Relaxed structures from a DFT study of these cases:
- the Mg-S pair (Mg on Cu's site and S on Cu's site) in Cu (Fm-3m); 108-site supercell
- Mg on Cu's site in Cu (Fm-3m); 108-site supercell
- S on Cu's site in Cu (Fm-3m); 108-site supercell

They can include metastable forms, forms that only their symmetry keeps from distorting, and reference structures, such as a clean host or a free molecule. Many lattices were held, and may come from another functional. Learned potentials proposed many of the starting structures, and made any amorphous part.

A supercell with Mg in place of Cu and S in place of Cu (106 Cu, 1 Mg and 1 S atoms), relaxed in r2SCAN:
108
Lattice="0 0 10.7158 10.7158 0 0 0 10.7158 0" pbc="T T T"
Cu 0.008 0.033 0
Cu 3.584 0.013 0
Cu 1.796 1.795 0
Cu 5.327 1.817 0
Cu 8.966 1.844 0
Cu 0.026 3.588 0
Cu 3.559 3.585 0
Cu 7.131 3.56 0
Cu 5.349 5.348 0
Cu 8.922 5.324 0
Cu 1.789 5.355 0
Cu 0.034 7.11 0
Cu 3.556 7.118 0
Cu 7.111 7.136 0
S 9.035 8.825 0
Cu 1.82 8.937 0
Cu 5.3 8.894 0
Mg 7.174 10.685 0
Cu 1.792 0.007 1.788
Cu 0.018 1.801 1.799
Cu 3.57 1.793 1.795
Cu 7.147 1.814 1.818
Cu 1.794 3.575 1.794
Cu 5.35 3.574 1.795
Cu 8.936 3.58 1.805
Cu 3.568 5.35 1.794
Cu 0.006 5.353 1.793
Cu 7.137 5.352 1.788
Cu 1.791 7.138 1.793
Cu 5.342 7.126 1.799
Cu 8.925 7.115 1.821
Cu 0.029 8.935 1.821
Cu 3.564 8.924 1.805
Cu 5.33 10.713 1.818
Cu 8.973 0.05 1.883
Cu 7.094 8.887 1.883
Cu 0.029 0.007 3.599
Cu 3.562 0.007 3.586
Cu 7.138 0.006 3.575
Cu 1.796 1.796 3.579
Cu 5.35 1.794 3.579
Cu 8.938 1.815 3.602
Cu 0.013 3.578 3.579
Cu 3.57 3.574 3.579
Cu 7.136 3.582 3.586
Cu 5.348 5.348 3.579
Cu 8.934 5.35 3.581
Cu 1.79 5.354 3.577
Cu 0.008 7.136 3.578
Cu 3.566 7.131 3.579
Cu 7.136 7.115 3.599
Cu 1.794 8.926 3.581
Cu 5.329 8.921 3.602
Cu 8.935 8.925 3.613
Cu 1.8 0.008 5.358
Cu 5.352 0.008 5.358
Cu 8.932 0.015 5.358
Cu 0.016 1.799 5.358
Cu 3.573 1.796 5.358
Cu 7.135 1.792 5.358
Cu 1.795 3.576 5.358
Cu 5.347 3.571 5.358
Cu 8.935 3.584 5.358
Cu 3.568 5.349 5.358
Cu 7.136 5.344 5.358
Cu 0.01 5.354 5.358
Cu 1.79 7.134 5.358
Cu 5.345 7.127 5.358
Cu 8.935 7.125 5.358
Cu 0.019 8.925 5.358
Cu 3.56 8.925 5.358
Cu 7.129 8.928 5.358
Cu 0.029 0.007 7.117
Cu 3.562 0.007 7.129
Cu 7.138 0.006 7.141
Cu 1.796 1.796 7.137
Cu 5.35 1.794 7.137
Cu 8.938 1.815 7.113
Cu 0.013 3.578 7.136
Cu 3.57 3.574 7.136
Cu 7.136 3.582 7.129
Cu 5.348 5.348 7.137
Cu 8.934 5.35 7.135
Cu 1.79 5.354 7.139
Cu 0.008 7.136 7.138
Cu 3.566 7.131 7.136
Cu 7.136 7.115 7.117
Cu 1.794 8.926 7.135
Cu 5.329 8.921 7.113
Cu 8.935 8.925 7.103
Cu 8.973 0.05 8.833
Cu 7.094 8.887 8.833
Cu 1.792 0.007 8.928
Cu 0.018 1.801 8.917
Cu 3.57 1.793 8.921
Cu 7.147 1.814 8.898
Cu 1.794 3.575 8.922
Cu 5.35 3.574 8.921
Cu 8.936 3.58 8.911
Cu 3.568 5.35 8.922
Cu 0.006 5.353 8.923
Cu 7.137 5.352 8.928
Cu 1.791 7.138 8.923
Cu 5.342 7.126 8.917
Cu 8.925 7.115 8.895
Cu 0.029 8.935 8.895
Cu 3.564 8.924 8.911
Cu 5.33 10.713 8.898

A supercell with Mg in place of Cu and S in place of Cu (106 Cu, 1 Mg and 1 S atoms), relaxed in r2SCAN:
108
Lattice="0 0 10.7158 10.7158 0 0 0 10.7158 0" pbc="T T T"
S 3.69 0 0
Mg 7.174 0 0
Cu 10.683 0 0
Cu 1.758 1.811 0
Cu 8.969 1.836 0
Cu 5.347 1.862 0
Cu 0.004 3.598 0
Cu 3.554 3.614 0
Cu 7.154 3.573 0
Cu 1.772 5.358 0
Cu 5.37 5.358 0
Cu 8.927 5.358 0
Cu 0.004 7.118 0
Cu 3.554 7.102 0
Cu 7.154 7.143 0
Cu 1.758 8.905 0
Cu 5.347 8.854 0
Cu 8.969 8.88 0
Cu 1.758 0 1.811
Cu 8.969 0 1.836
Cu 0.007 1.798 1.798
Cu 3.563 1.822 1.822
Cu 7.148 1.826 1.826
Cu 1.782 3.58 1.795
Cu 5.357 3.59 1.801
Cu 8.938 3.585 1.799
Cu 0 5.358 1.796
Cu 3.567 5.358 1.804
Cu 7.151 5.358 1.793
Cu 1.782 7.135 1.795
Cu 5.357 7.125 1.801
Cu 8.938 7.13 1.799
Cu 0.007 8.918 1.798
Cu 3.563 8.894 1.822
Cu 7.148 8.889 1.826
Cu 5.347 0 1.862
Cu 0.004 0 3.598
Cu 3.554 0 3.614
Cu 7.154 0 3.573
Cu 1.782 1.795 3.58
Cu 5.357 1.801 3.59
Cu 8.938 1.799 3.585
Cu 0.001 3.58 3.58
Cu 3.568 3.586 3.586
Cu 7.15 3.591 3.591
Cu 1.779 5.358 3.58
Cu 5.361 5.358 3.583
Cu 8.936 5.358 3.582
Cu 0.001 7.136 3.58
Cu 3.568 7.129 3.586
Cu 7.15 7.125 3.591
Cu 1.782 8.921 3.58
Cu 5.357 8.915 3.59
Cu 8.938 8.917 3.585
Cu 1.772 0 5.358
Cu 5.37 0 5.358
Cu 8.927 0 5.358
Cu 0 1.796 5.358
Cu 3.567 1.804 5.358
Cu 7.151 1.793 5.358
Cu 1.779 3.58 5.358
Cu 5.361 3.583 5.358
Cu 8.936 3.582 5.358
Cu 3.569 5.358 5.358
Cu 7.152 5.358 5.358
Cu 10.713 5.358 5.358
Cu 1.779 7.136 5.358
Cu 5.361 7.133 5.358
Cu 8.936 7.134 5.358
Cu 0 8.919 5.358
Cu 3.567 8.912 5.358
Cu 7.151 8.923 5.358
Cu 0.004 0 7.118
Cu 3.554 0 7.102
Cu 7.154 0 7.143
Cu 1.782 1.795 7.135
Cu 5.357 1.801 7.125
Cu 8.938 1.799 7.13
Cu 0.001 3.58 7.136
Cu 3.568 3.586 7.129
Cu 7.15 3.591 7.125
Cu 1.779 5.358 7.136
Cu 5.361 5.358 7.133
Cu 8.936 5.358 7.134
Cu 0.001 7.136 7.136
Cu 3.568 7.129 7.129
Cu 7.15 7.125 7.125
Cu 1.782 8.921 7.135
Cu 5.357 8.915 7.125
Cu 8.938 8.917 7.13
Cu 1.758 0 8.905
Cu 5.347 0 8.854
Cu 8.969 0 8.88
Cu 0.007 1.798 8.918
Cu 3.563 1.822 8.894
Cu 7.148 1.826 8.889
Cu 1.782 3.58 8.921
Cu 5.357 3.59 8.915
Cu 8.938 3.585 8.917
Cu 0 5.358 8.919
Cu 3.567 5.358 8.912
Cu 7.151 5.358 8.923
Cu 1.782 7.135 8.921
Cu 5.357 7.125 8.915
Cu 8.938 7.13 8.917
Cu 0.007 8.918 8.918
Cu 3.563 8.894 8.894
Cu 7.148 8.889 8.889

A supercell with Mg in place of Cu and S in place of Cu (106 Cu, 1 Mg and 1 S atoms), relaxed in r2SCAN:
108
Lattice="0 0 10.7158 10.7158 0 0 0 10.7158 0" pbc="T T T"
Cu 1.795 1.785 0.01
Cu 5.316 1.824 0.008
Cu 8.967 1.823 0.03
Cu 0.018 3.59 0.004
Cu 3.558 3.593 0.004
Cu 7.14 3.567 0.004
Cu 1.79 5.362 0.004
Cu 5.355 5.363 0.004
Cu 8.929 5.367 0.01
Cu 0.021 7.13 0.004
Cu 3.557 7.129 0.007
Cu 7.138 7.155 0.005
Cu 1.791 8.927 0.004
Cu 5.317 8.889 0.005
Cu 8.968 8.888 0.008
Cu 3.584 10.71 0.005
Mg 7.134 10.706 0.009
Cu 10.711 10.712 0.004
Cu 0.023 1.792 1.794
Cu 3.564 1.793 1.792
Cu 7.131 1.826 1.825
Cu 1.791 3.581 1.789
Cu 5.347 3.588 1.792
Cu 8.935 3.595 1.794
Cu 0.009 5.363 1.789
Cu 3.568 5.364 1.789
Cu 7.138 5.364 1.785
Cu 1.792 7.14 1.789
Cu 5.345 7.135 1.792
Cu 8.937 7.136 1.792
Cu 0.016 8.919 1.792
Cu 3.563 8.917 1.792
Cu 7.138 8.887 1.824
Cu 1.792 10.71 1.785
Cu 5.315 10.71 1.824
Cu 8.97 10.703 1.825
Cu 1.795 1.79 3.567
Cu 5.342 1.794 3.572
Cu 8.938 1.794 3.552
Cu 0.008 3.58 3.571
Cu 3.568 3.582 3.57
Cu 7.139 3.593 3.583
Cu 1.79 5.362 3.57
Cu 5.35 5.362 3.571
Cu 8.934 5.367 3.567
Cu 0.01 7.14 3.57
Cu 3.568 7.14 3.569
Cu 7.138 7.128 3.582
Cu 1.79 8.922 3.571
Cu 5.347 8.919 3.575
Cu 8.938 8.914 3.572
Cu 0.021 10.711 3.583
Cu 3.556 10.71 3.582
Cu 7.14 10.712 3.557
Cu 0.03 1.79 5.332
Cu 3.567 1.79 5.346
Cu 7.118 1.785 5.331
Cu 8.934 3.602 5.332
Cu 8.933 7.139 5.346
Cu 8.929 10.69 5.331
Cu 1.791 3.58 5.353
Cu 5.348 3.581 5.353
Cu 0.008 5.363 5.353
Cu 3.569 5.363 5.351
Cu 7.138 5.363 5.354
Cu 1.791 7.141 5.351
Cu 5.349 7.14 5.351
Cu 0.009 8.92 5.353
Cu 3.568 8.921 5.351
Cu 7.139 8.926 5.352
Cu 1.791 10.71 5.354
Cu 5.354 10.711 5.352
Cu 1.814 1.79 7.14
Cu 5.322 1.792 7.135
S 8.933 1.789 7.129
Cu 0.028 3.6 7.142
Cu 3.568 3.588 7.14
Cu 7.114 3.615 7.131
Cu 1.795 5.367 7.141
Cu 5.343 5.368 7.14
Cu 8.934 5.386 7.14
Cu 0.016 7.14 7.14
Cu 3.568 7.14 7.139
Cu 7.131 7.129 7.128
Cu 1.796 8.915 7.14
Cu 5.341 8.913 7.134
Cu 8.936 8.894 7.135
Cu 0.043 10.686 7.131
Cu 3.557 10.703 7.128
Cu 7.113 10.685 7.153
Cu 3.563 1.792 8.936
Cu 7.118 1.825 8.913
Cu 1.791 3.58 8.931
Cu 5.346 3.588 8.928
Cu 0.008 5.363 8.931
Cu 3.568 5.363 8.932
Cu 7.139 5.364 8.936
Cu 1.791 7.14 8.932
Cu 5.346 7.135 8.929
Cu 8.936 7.134 8.936
Cu 0.016 8.918 8.928
Cu 3.563 8.918 8.929
Cu 7.139 8.888 8.897
Cu 1.792 10.711 8.936
Cu 5.316 10.71 8.897
Cu 8.969 10.69 8.913
Cu 0.037 1.793 8.953
Cu 8.936 3.609 8.953
